Relaxed point defects in HfB2O5 (P21/c)

Each is one defect in a periodic cell, named by the atoms that it adds and removes. Nearby atoms may have rearranged, and its site needn't be the most stable one. Unless it was free, the lattice is the bulk crystal's, which may come from another functional.

One interstitial Ar atom (ArB32Hf16O80), loosely relaxed in r2SCAN:
129
Lattice="8.7692 -6.9064 0.0033 -8.7692 -6.9064 -0.0033 0.1157 -6.9064 -8.9691" pbc="T T T"
Ar -4.365 -13.351 -8.752
O -3.214 -11.039 -8.664
O 1.123 -11.031 -8.692
O 5.508 -11.02 -8.68
O 1 -17.945 -8.608
O 1.647 -15.374 -8.472
O 6.031 -15.355 -8.471
O 1.626 -8.445 -8.472
O -2.708 -15.332 -8.445
B -6.671 -11.899 -8.32
B 2.176 -11.937 -8.294
B 6.564 -11.938 -8.292
B -2.11 -11.901 -8.244
O -7.176 -13.113 -7.618
O 1.548 -13.094 -7.623
O 5.923 -13.089 -7.633
B 2.136 -14.427 -7.479
B 6.521 -14.408 -7.477
Hf 0.094 -16.508 -7.415
B -2.154 -14.459 -7.417
O 3.555 -14.448 -7.37
Hf -4.272 -9.588 -7.439
Hf 0.098 -9.575 -7.438
Hf 4.477 -9.616 -7.397
B 2.107 -7.567 -7.412
O -0.833 -7.514 -7.357
O -0.749 -14.548 -7.347
O -2.518 -13.052 -7.328
O -5.663 -11.386 -7.315
O 3.137 -11.404 -7.266
O -1.18 -11.308 -7.262
O 7.516 -11.428 -7.247
O -5.292 -14.645 -7.106
O -2.962 -14.942 -6.192
O 1.428 -14.893 -6.205
O -2.966 -7.974 -6.21
O 1.362 -8.015 -6.171
O -7.755 -11.005 -6.074
O -3.362 -10.967 -6.095
O 1.002 -10.989 -6.108
O 5.396 -11.001 -6.086
Hf -4.273 -13.078 -5.959
Hf 0.048 -13.04 -6.037
Hf 4.456 -13.048 -6.041
B -6.338 -10.969 -6.004
B 2.408 -10.973 -5.976
B 6.814 -10.975 -5.975
B -1.944 -10.917 -5.96
Hf 0.081 -6.134 -6.007
O -1.36 -16.567 -5.798
O 3.007 -9.68 -5.75
O -5.747 -9.65 -5.834
O -1.354 -9.602 -5.803
B -2.01 -15.42 -5.155
B 2.378 -15.403 -5.181
B -2.002 -8.464 -5.16
B 2.374 -8.514 -5.131
O -5.817 -11.923 -5.017
O -1.446 -11.864 -4.976
O 2.907 -11.947 -5.027
O 7.329 -11.907 -4.987
O -0.972 -14.476 -4.791
O 3.441 -14.492 -4.802
O -0.951 -7.55 -4.755
O 3.43 -7.593 -4.701
O -3.307 -6.232 -4.268
O 1.035 -13.155 -4.247
O -3.311 -13.14 -4.198
O 1.089 -6.249 -4.214
O -7.193 -8.818 -3.992
O -2.809 -8.806 -3.983
O 1.569 -8.819 -3.95
O 5.96 -8.816 -3.963
B 2.096 -12.242 -3.854
B -2.252 -12.209 -3.801
B -2.253 -5.332 -3.825
B 2.14 -5.333 -3.817
O 1.458 -11.09 -3.195
O 5.874 -11.087 -3.154
O 1.495 -4.182 -3.163
O -2.905 -11.069 -3.133
Hf 0.01 -14.606 -2.993
B -6.692 -9.765 -3.002
B 2.067 -9.789 -2.982
B 6.464 -9.77 -2.99
B -2.308 -9.744 -2.979
Hf -4.358 -7.676 -3.015
Hf 0.055 -7.673 -2.961
O 3.49 -9.76 -2.868
O -5.276 -9.732 -2.878
O -0.892 -9.731 -2.866
O 7.877 -9.744 -2.879
Hf 4.434 -7.679 -2.92
O 3.051 -12.756 -2.831
O -1.316 -12.739 -2.782
O -1.243 -5.81 -2.787
O 3.1 -5.827 -2.772
O -3.35 -6.287 -1.838
O 0.857 -13.216 -1.695
O -3.021 -9.275 -1.708
O 1.379 -9.345 -1.695
O 5.743 -9.317 -1.71
O 1.356 -2.421 -1.717
B 2.261 -13.178 -1.607
Hf 4.403 -11.1 -1.551
B -1.968 -6.307 -1.551
O 0.965 -6.272 -1.622
O 5.329 -6.266 -1.608
B -2.022 -13.205 -1.506
Hf -4.362 -11.109 -1.526
Hf 0.028 -11.129 -1.536
B 2.377 -6.296 -1.503
Hf 0.034 -4.222 -1.54
O -5.91 -7.604 -1.442
O -1.392 -7.628 -1.363
O 2.948 -7.634 -1.365
O 7.32 -7.634 -1.377
O 2.578 -12.044 -0.719
B -6.466 -8.77 -0.701
B -2.04 -8.773 -0.678
B 2.335 -8.792 -0.676
B 6.716 -8.783 -0.683
O -1.515 -12.273 -0.507
O -1.508 -5.384 -0.494
O 2.876 -5.358 -0.503
O -1.004 -9.693 -0.29
O 3.426 -9.671 -0.288
O -5.368 -9.632 -0.29
O -0.987 -2.773 -0.304

One interstitial Ar atom (ArB32Hf16O80, charge +2), loosely relaxed in r2SCAN:
129
Lattice="8.7692 -6.9064 0.0033 -8.7692 -6.9064 -0.0033 0.1157 -6.9064 -8.9691" pbc="T T T"
O 1.093 -17.898 -8.675
O -3.295 -11.103 -8.68
O 5.511 -11.055 -8.677
O 1.123 -11.016 -8.68
O 1.619 -15.338 -8.487
O 1.629 -8.419 -8.514
O 6.031 -15.378 -8.448
O -2.626 -15.456 -8.343
B 6.584 -11.963 -8.278
B -6.631 -11.895 -8.33
B 2.175 -11.932 -8.296
B -2.164 -11.915 -8.239
O -7.243 -13.072 -7.683
O 1.55 -13.078 -7.615
O 5.936 -13.104 -7.615
B 2.126 -14.411 -7.489
B 6.525 -14.426 -7.459
B 2.043 -7.479 -7.516
Hf 0.105 -16.502 -7.422
B -2.159 -14.462 -7.354
O 3.547 -14.442 -7.372
O -2.664 -13.072 -7.405
Hf 4.546 -9.699 -7.409
Hf -4.29 -9.582 -7.438
Hf 0.083 -9.591 -7.441
O -0.762 -14.483 -7.301
O -5.212 -14.424 -7.315
O -5.627 -11.436 -7.296
O 3.158 -11.423 -7.273
O -0.826 -7.538 -7.343
O 7.531 -11.44 -7.227
O -1.224 -11.342 -7.25
O 1.409 -14.891 -6.214
O -2.971 -7.971 -6.188
O 1.452 -7.937 -6.232
O -2.96 -14.91 -6.15
O -7.757 -11.012 -6.103
O -3.362 -10.954 -6.069
O 1.021 -10.961 -6.11
O 5.405 -11.026 -6.076
Hf 4.455 -13.054 -6.045
Hf 0.088 -13.027 -6.005
B -6.343 -10.979 -6.01
B 6.828 -10.976 -5.95
B -1.936 -10.92 -5.95
B 2.431 -10.946 -6.003
Hf 0.054 -6.121 -6.008
Hf -4.219 -12.962 -5.89
O -5.767 -9.649 -5.865
O 3.036 -9.616 -5.864
O -1.36 -16.565 -5.792
O -1.35 -9.609 -5.799
B 2.34 -15.419 -5.203
B -2.003 -8.473 -5.153
B 2.408 -8.468 -5.183
B -2.001 -15.418 -5.126
O -5.83 -11.9 -5
O -1.441 -11.876 -4.969
O 2.933 -11.887 -5.02
O 7.305 -11.917 -4.946
O 3.408 -14.495 -4.82
O -0.952 -7.556 -4.755
O 3.464 -7.557 -4.791
O -0.955 -14.479 -4.749
O -3.29 -13.127 -4.151
O 1.075 -13.142 -4.224
O -3.345 -6.251 -4.181
O 1.071 -6.252 -4.216
O -7.209 -8.838 -4.006
O -2.821 -8.815 -3.975
O 1.583 -8.798 -4.022
O 5.956 -8.828 -3.95
B -2.222 -12.203 -3.768
B 2.121 -12.204 -3.847
B -2.289 -5.341 -3.789
B 2.121 -5.336 -3.818
O 1.479 -11.057 -3.18
O 1.469 -4.199 -3.172
O -2.884 -11.066 -3.11
O 5.853 -11.098 -3.105
Hf -4.428 -7.752 -3.087
Hf 0.028 -14.591 -2.968
B -6.715 -9.794 -3.025
B 6.458 -9.768 -2.966
B -2.307 -9.736 -2.966
B 2.06 -9.74 -3.019
Hf 0.063 -7.692 -2.965
O -5.288 -9.761 -2.906
O 7.868 -9.754 -2.858
O -0.894 -9.704 -2.872
O 3.484 -9.69 -2.893
Hf 4.434 -7.664 -2.923
O -1.291 -12.729 -2.757
O 3.079 -12.713 -2.823
O 3.089 -5.837 -2.783
O -1.333 -5.871 -2.739
O 0.881 -13.14 -1.672
O -3.024 -9.279 -1.68
O 1.357 -9.275 -1.742
O 5.731 -9.293 -1.695
O -3.439 -6.291 -1.661
O 1.342 -2.467 -1.723
B 2.278 -13.16 -1.618
Hf 0.015 -11.118 -1.552
Hf 4.342 -11.014 -1.561
O -5.986 -7.644 -1.571
O 0.946 -6.272 -1.63
O 5.341 -6.274 -1.597
B -2.007 -13.211 -1.483
Hf -4.357 -11.133 -1.535
B -1.925 -6.33 -1.456
B 2.364 -6.29 -1.509
Hf 0.033 -4.221 -1.527
O 2.952 -7.612 -1.353
O 7.339 -7.637 -1.354
O -1.408 -7.643 -1.293
B -6.486 -8.8 -0.737
B 2.304 -8.753 -0.69
B 6.714 -8.783 -0.672
B -2.02 -8.82 -0.646
O -6.026 -5.258 -0.634
O -1.499 -12.284 -0.484
O -1.51 -5.391 -0.458
O 2.857 -5.337 -0.521
O -0.975 -9.724 -0.298
O 3.378 -9.66 -0.29
O -5.356 -9.612 -0.297
O -1.002 -2.792 -0.292
Ar -4.383 -6.903 -0.002

One interstitial Ar atom (ArB32Hf16O80, charge -2), loosely relaxed in r2SCAN:
129
Lattice="8.7692 -6.9064 0.0033 -8.7692 -6.9064 -0.0033 0.1157 -6.9064 -8.9691" pbc="T T T"
O 1.01 -18.013 -8.74
O -3.295 -11.075 -8.668
O 5.469 -11.057 -8.737
O 1.11 -11.026 -8.699
O 1.433 -8.406 -8.598
O -2.746 -15.47 -8.513
O 1.671 -15.428 -8.47
O 5.996 -15.345 -8.462
B -2.185 -11.943 -8.371
B 2.154 -11.977 -8.31
B -6.629 -11.886 -8.293
B 6.526 -11.943 -8.277
O -2.649 -13.225 -7.915
O 1.501 -13.138 -7.757
O -5.367 -14.918 -7.629
B -2.116 -14.539 -7.638
O -7.15 -13.097 -7.592
O 5.886 -13.078 -7.605
Hf 0.091 -16.551 -7.483
O -0.727 -14.649 -7.503
B 2.116 -14.428 -7.499
B 6.498 -14.392 -7.467
Hf 0.117 -9.571 -7.472
Hf 4.425 -9.645 -7.48
B 2.084 -7.622 -7.548
O 3.538 -14.418 -7.358
O -5.878 -11.05 -7.356
Hf -4.369 -9.576 -7.438
O -0.854 -7.478 -7.36
O 7.481 -11.407 -7.256
O 3.116 -11.484 -7.248
O -1.272 -11.393 -7.216
Ar -4.84 -12.999 -6.521
O -2.886 -14.975 -6.27
O 1.413 -14.86 -6.219
O 1.398 -8.033 -6.237
O -2.966 -7.943 -6.193
Hf 0.107 -13.062 -6.071
O -7.846 -10.96 -6.078
O 0.995 -10.985 -6.133
O 5.383 -11.008 -6.075
O -3.271 -10.785 -6.075
Hf 4.432 -13.028 -6.002
B 2.396 -10.987 -5.969
B 6.801 -10.983 -5.97
B -1.888 -10.716 -5.963
Hf 0.119 -6.122 -6.017
B -6.411 -10.853 -5.926
O -1.323 -16.595 -5.774
Hf -2.657 -12.954 -5.811
O 3.006 -9.703 -5.785
O -5.747 -9.541 -5.782
O -1.252 -9.499 -5.816
B -2.003 -15.491 -5.174
B 2.359 -15.34 -5.165
B -1.998 -8.394 -5.158
B 2.368 -8.558 -5.127
O 2.876 -11.935 -4.969
O 7.302 -11.931 -4.991
O -5.946 -11.637 -4.865
O -1.421 -11.697 -4.812
O -1.063 -14.444 -4.748
O 3.402 -14.428 -4.739
O -0.955 -7.503 -4.748
O 3.354 -7.721 -4.591
O -3.342 -6.238 -4.196
O 1.08 -6.233 -4.206
O 1.028 -13.18 -4.136
O 1.516 -15.726 -4.018
O 1.462 -8.914 -4.011
O 5.914 -8.891 -4.021
O -2.824 -8.798 -4.016
O -3.205 -13.15 -3.91
B 2.082 -12.27 -3.783
B -2.267 -5.347 -3.815
B 2.109 -5.261 -3.812
B -2.229 -12.136 -3.566
O 1.433 -11.125 -3.123
O 5.87 -11.11 -3.125
O 1.436 -4.163 -3.054
O -2.919 -11.024 -3.026
B 2.024 -9.8 -2.994
B 6.434 -9.775 -2.995
B -6.738 -9.735 -3.015
B -2.337 -9.685 -2.98
Hf 0.06 -7.674 -2.96
Hf 4.397 -7.702 -2.966
Hf 0.033 -14.567 -2.949
O 3.438 -9.804 -2.881
O -5.324 -9.696 -2.893
O -0.927 -9.685 -2.881
O 7.847 -9.729 -2.876
Hf -4.376 -7.668 -2.948
O -1.3 -5.858 -2.795
O 3.081 -5.794 -2.756
O 3.075 -12.738 -2.737
O -1.248 -12.655 -2.648
O -7.476 -9.228 -1.772
O -3.072 -9.196 -1.755
O 1.334 -9.311 -1.719
O 5.72 -9.31 -1.72
O 0.947 -13.212 -1.578
Hf -0.029 -11.152 -1.557
O -3.421 -6.288 -1.63
O 0.935 -6.28 -1.635
Hf -4.459 -11.144 -1.535
Hf 4.382 -11.133 -1.543
B -6.412 -6.307 -1.464
B -2.003 -6.302 -1.526
B 2.351 -6.306 -1.521
O 5.314 -6.254 -1.504
Hf 0.003 -4.187 -1.54
B -2.058 -13.217 -1.396
O 2.922 -7.636 -1.387
O 7.299 -7.637 -1.363
O -5.823 -7.635 -1.334
O -1.409 -7.614 -1.324
B -6.518 -8.786 -0.72
B -2.077 -8.8 -0.731
B 2.326 -8.803 -0.713
B 6.671 -8.785 -0.677
O -1.495 -5.283 -0.584
O -5.904 -5.353 -0.476
O 2.851 -5.399 -0.501
O -1.51 -12.323 -0.417
O -1.038 -9.741 -0.365
O 3.426 -9.67 -0.364
O 3.259 -2.867 -0.354
O -1.037 -2.779 -0.284

One interstitial Ar atom (ArB32Hf16O80, charge -1, atomic moments summing to 0.8 μB), loosely relaxed in r2SCAN:
129
Lattice="8.7692 -6.9064 0.0033 -8.7692 -6.9064 -0.0033 0.1157 -6.9064 -8.9691" pbc="T T T"
Ar -4.359 -13.322 -8.73
O 1.127 -11.027 -8.69
O 5.513 -11.022 -8.687
O 0.995 -17.947 -8.606
O -3.197 -11.028 -8.645
O 1.643 -15.367 -8.477
O -2.709 -15.311 -8.465
O 6.026 -15.346 -8.483
O 1.616 -8.438 -8.486
B -6.676 -11.902 -8.318
B 2.174 -11.936 -8.29
B 6.565 -11.938 -8.294
B -2.102 -11.898 -8.24
O -7.178 -13.116 -7.619
O 1.54 -13.093 -7.624
O 5.921 -13.089 -7.637
B 2.133 -14.425 -7.481
B 6.52 -14.409 -7.483
Hf 0.091 -16.513 -7.409
O -0.746 -14.558 -7.351
B -2.15 -14.458 -7.427
O 3.55 -14.442 -7.374
Hf -4.266 -9.591 -7.436
Hf 0.105 -9.571 -7.434
Hf 4.48 -9.617 -7.392
B 2.103 -7.574 -7.419
O -0.836 -7.517 -7.362
O -2.497 -13.052 -7.324
O -5.67 -11.383 -7.313
O 3.133 -11.407 -7.26
O -1.171 -11.307 -7.255
O 7.513 -11.427 -7.246
O -5.303 -14.664 -7.126
O -2.957 -14.944 -6.201
O 1.429 -14.892 -6.206
O -2.963 -7.975 -6.213
O 1.36 -8.024 -6.174
O -7.754 -11.009 -6.067
O -3.359 -10.971 -6.088
O 1.004 -10.996 -6.098
O 5.395 -11.016 -6.078
Hf -4.278 -13.082 -5.966
Hf 0.04 -13.037 -6.042
Hf 4.459 -13.046 -6.041
B -6.336 -10.968 -5.998
B 2.411 -10.973 -5.968
B 6.811 -10.98 -5.972
B -1.945 -10.917 -5.955
Hf 0.084 -6.138 -6.014
O -1.361 -16.573 -5.788
O -5.745 -9.648 -5.828
O -1.349 -9.605 -5.792
O 3.01 -9.686 -5.729
B -2.012 -15.421 -5.161
B 2.382 -15.402 -5.183
B -2 -8.467 -5.16
B 2.375 -8.519 -5.129
O 2.91 -11.952 -5.021
O -5.813 -11.907 -5.003
O -1.449 -11.869 -4.973
O 7.335 -11.913 -4.988
O -0.974 -14.475 -4.796
O 3.442 -14.491 -4.8
O -0.952 -7.55 -4.753
O 3.421 -7.588 -4.707
O -3.304 -6.238 -4.264
O 1.031 -13.152 -4.249
O -3.316 -13.145 -4.183
O 1.093 -6.247 -4.21
O -7.194 -8.814 -3.995
O -2.809 -8.809 -3.985
O 1.56 -8.819 -3.951
O 5.959 -8.81 -3.968
B 2.097 -12.246 -3.851
B -2.261 -12.214 -3.801
B -2.254 -5.328 -3.828
B 2.142 -5.325 -3.816
O 1.467 -11.09 -3.191
O 5.87 -11.081 -3.184
O 1.491 -4.178 -3.165
O -2.91 -11.069 -3.133
Hf 0.008 -14.606 -2.995
B -6.694 -9.762 -3.005
B 2.075 -9.784 -2.984
B 6.461 -9.772 -2.998
B -2.309 -9.748 -2.98
Hf -4.353 -7.676 -3.011
Hf 0.057 -7.669 -2.961
O -5.278 -9.725 -2.883
O -0.892 -9.738 -2.869
O 3.494 -9.74 -2.88
O 7.875 -9.737 -2.887
Hf 4.428 -7.681 -2.935
O 3.046 -12.767 -2.829
O -1.318 -12.738 -2.78
O -1.245 -5.802 -2.784
O 3.1 -5.821 -2.765
O -3.346 -6.296 -1.827
O 0.857 -13.225 -1.698
O -3.019 -9.273 -1.711
O 1.381 -9.345 -1.697
O 5.747 -9.317 -1.716
O 1.354 -2.414 -1.724
B 2.261 -13.181 -1.6
Hf 4.409 -11.101 -1.557
O 0.965 -6.272 -1.62
O 5.33 -6.267 -1.602
B -2.022 -13.205 -1.504
Hf -4.369 -11.105 -1.526
Hf 0.031 -11.129 -1.536
B -1.965 -6.306 -1.547
B 2.376 -6.295 -1.499
Hf 0.023 -4.222 -1.539
O -5.898 -7.601 -1.427
O -1.384 -7.629 -1.371
O 2.949 -7.632 -1.367
O 7.32 -7.634 -1.38
O 2.566 -12.05 -0.714
B -6.466 -8.77 -0.702
B -2.036 -8.769 -0.682
B 2.335 -8.791 -0.675
B 6.714 -8.784 -0.687
O -1.509 -12.278 -0.503
O -1.501 -5.394 -0.484
O 2.878 -5.364 -0.495
O -1.004 -9.694 -0.293
O 3.42 -9.67 -0.291
O -5.376 -9.64 -0.298
O -0.991 -2.775 -0.307

One interstitial Ar atom (ArB32Hf16O80, charge +1, atomic moments summing to 1 μB), loosely relaxed in r2SCAN:
129
Lattice="8.7692 -6.9064 0.0033 -8.7692 -6.9064 -0.0033 0.1157 -6.9064 -8.9691" pbc="T T T"
O 1.077 -17.918 -8.657
O -3.286 -11.105 -8.677
O 1.117 -11.024 -8.678
O 5.495 -11.042 -8.678
O 6.024 -15.371 -8.458
O 1.631 -15.349 -8.477
O 1.631 -8.423 -8.491
O -2.606 -15.46 -8.341
B -6.632 -11.911 -8.319
B 2.177 -11.929 -8.292
B 6.571 -11.943 -8.287
B -2.156 -11.923 -8.247
O -7.23 -13.089 -7.649
O 1.559 -13.081 -7.612
O 5.934 -13.094 -7.622
B 2.134 -14.416 -7.479
B 6.518 -14.421 -7.466
B 2.063 -7.51 -7.45
Hf 0.099 -16.505 -7.425
B -2.152 -14.46 -7.363
O 3.553 -14.448 -7.368
O -2.637 -13.072 -7.396
Hf 4.514 -9.655 -7.402
Hf -4.286 -9.599 -7.443
Hf 0.082 -9.583 -7.439
O -1.244 -18.327 -7.251
O -0.749 -14.484 -7.301
O -5.625 -11.441 -7.294
O 3.153 -11.408 -7.269
O -1.212 -11.341 -7.257
O -0.835 -7.531 -7.35
O -5.28 -14.492 -7.158
O -2.959 -14.913 -6.152
O 1.418 -14.894 -6.207
O -2.975 -7.978 -6.2
O 1.389 -7.982 -6.196
Hf 4.463 -13.046 -6.051
O -7.754 -11.007 -6.102
O -3.364 -10.964 -6.082
O 1.014 -10.972 -6.107
O 5.403 -10.999 -6.09
Hf 0.087 -13.033 -6.009
B -6.339 -10.98 -6.008
B 2.424 -10.951 -5.993
B 6.826 -10.962 -5.972
B -1.942 -10.926 -5.962
Hf 0.063 -6.128 -6.013
Hf -4.246 -13.009 -5.918
O -5.759 -9.651 -5.857
O -1.355 -16.555 -5.791
O -1.358 -9.61 -5.802
O 3.019 -9.633 -5.816
B 2.354 -15.415 -5.191
B -2.009 -8.47 -5.157
B 2.383 -8.482 -5.15
B -1.998 -15.409 -5.128
O -5.827 -11.906 -4.999
O -1.445 -11.877 -4.975
O 2.925 -11.904 -5.021
O 7.322 -11.905 -4.981
O -0.948 -14.476 -4.752
O 3.423 -14.495 -4.81
O -0.957 -7.556 -4.756
O 3.441 -7.573 -4.732
O -3.304 -13.128 -4.163
O 1.068 -13.145 -4.221
O 1.075 -6.252 -4.215
O -3.322 -6.236 -4.24
O -7.205 -8.838 -4
O -2.823 -8.81 -3.976
O 1.566 -8.81 -3.987
O 5.963 -8.812 -3.948
B -2.236 -12.207 -3.781
B 2.118 -12.213 -3.844
B -2.264 -5.327 -3.822
B 2.128 -5.339 -3.814
O 1.474 -11.067 -3.181
O 5.87 -11.083 -3.153
O 1.477 -4.198 -3.17
O -2.891 -11.065 -3.119
Hf -4.4 -7.707 -3.056
Hf 0.027 -14.591 -2.964
B -6.709 -9.789 -3.013
B 2.062 -9.753 -2.997
B 6.465 -9.764 -2.976
B -2.311 -9.736 -2.967
Hf 0.052 -7.682 -2.959
O -5.286 -9.751 -2.893
O -0.896 -9.71 -2.874
O 3.485 -9.716 -2.879
O 7.875 -9.744 -2.862
Hf 4.43 -7.668 -2.918
O -1.3 -12.729 -2.765
O 3.078 -12.709 -2.82
O -1.27 -5.826 -2.775
O 3.095 -5.83 -2.771
O -3.37 -6.222 -1.819
O 0.868 -13.137 -1.671
O -3.026 -9.274 -1.682
O 1.362 -9.295 -1.721
O 5.735 -9.307 -1.699
O 1.331 -2.468 -1.715
B 2.27 -13.162 -1.61
Hf 4.378 -11.059 -1.565
O -6.013 -7.643 -1.578
O 0.954 -6.277 -1.622
O 5.334 -6.268 -1.6
B -2.015 -13.206 -1.493
Hf -4.359 -11.117 -1.532
Hf 0.015 -11.115 -1.547
B -1.944 -6.298 -1.522
B 2.37 -6.294 -1.503
Hf 0.033 -4.224 -1.533
O 7.329 -7.634 -1.356
O -1.42 -7.626 -1.327
O 2.954 -7.621 -1.347
B -6.494 -8.791 -0.728
B -2.019 -8.804 -0.656
B 2.317 -8.771 -0.682
B 6.711 -8.786 -0.676
O 2.722 -12.159 -0.633
O -1.512 -12.273 -0.495
O -1.512 -5.386 -0.48
O 2.865 -5.344 -0.511
O -0.959 -9.703 -0.314
O 3.393 -9.673 -0.291
O -5.364 -9.61 -0.299
O -0.998 -2.784 -0.294
Ar -4.381 -6.901 -0.005
